Relaxed crystal structures

AgCuZrTe3 (C2/m), relaxed in r2SCAN:
{"group": "C2/m", "cell": {"a": 21.106, "b": 4.186, "c": 7.363, "beta": 96.93}, "sites": [["Ag", "4i", 0.0444, 0, 0.1644], ["Cu", "4i", 0.2829, 0, 0.5725], ["Zr", "4i", 0.3515, 0, 0.9385], ["Te", "4i", 0.0908, 0, 0.8264], ["Te", "4i", 0.2476, 0, 0.2197], ["Te", "4i", 0.4076, 0, 0.616]]}

Ba2Cu2ZrSe5 (C2/m), relaxed in r2SCAN:
{"group": "C2/m", "cell": {"a": 14.157, "b": 4.126, "c": 9.564, "beta": 115.71}, "sites": [["Ba", "4i", 0.1761, 0, 0.7009], ["Cu", "4i", 0.4505, 0, 0.7161], ["Zr", "2a", 0, 0, 0], ["Se", "2d", 0, 0.5, 0.5], ["Se", "4i", 0.1451, 0, 0.3008], ["Se", "4i", 0.3866, 0, 0.0527]]}

RbAgZrS3 (P21/m), relaxed in r2SCAN:
{"group": "P2_1/m", "cell": {"a": 8.578, "b": 3.876, "c": 9.623, "beta": 110.81}, "sites": [["Rb", "2e", 0.236, 0.25, 0.2659], ["Ag", "2e", 0.0735, 0.25, 0.607], ["Zr", "2e", 0.6837, 0.25, 0.1553], ["S", "2e", 0.1281, 0.25, 0.8783], ["S", "2e", 0.5302, 0.25, 0.8639], ["S", "2e", 0.747, 0.25, 0.4322]]}

RbAgZrS3 (Cmcm), relaxed in r2SCAN:
{"group": "Cmcm", "cell": {"a": 3.86, "b": 14.838, "c": 10.15}, "sites": [["Rb", "4c", 0, 0.7407, 0.25], ["Ag", "4c", 0, 0.4492, 0.25], ["Zr", "4a", 0, 0, 0], ["S", "4c", 0, 0.0582, 0.25], ["S", "8f", 0, 0.382, 0.0307]]}

RbAgZrS3 (Cmc21), relaxed in r2SCAN:
{"group": "Cmc2_1", "cell": {"a": 3.826, "b": 14.857, "c": 10.486}, "sites": [["Rb", "4a", 0, 0.7452, 0.25], ["Ag", "4a", 0, 0.4531, 0.2554], ["Zr", "4a", 0, 0.0098, 0.0293], ["S", "4a", 0, 0.0657, 0.2473], ["S", "4a", 0, 0.3899, 0.037], ["S", "4a", 0, 0.3791, 0.464]]}
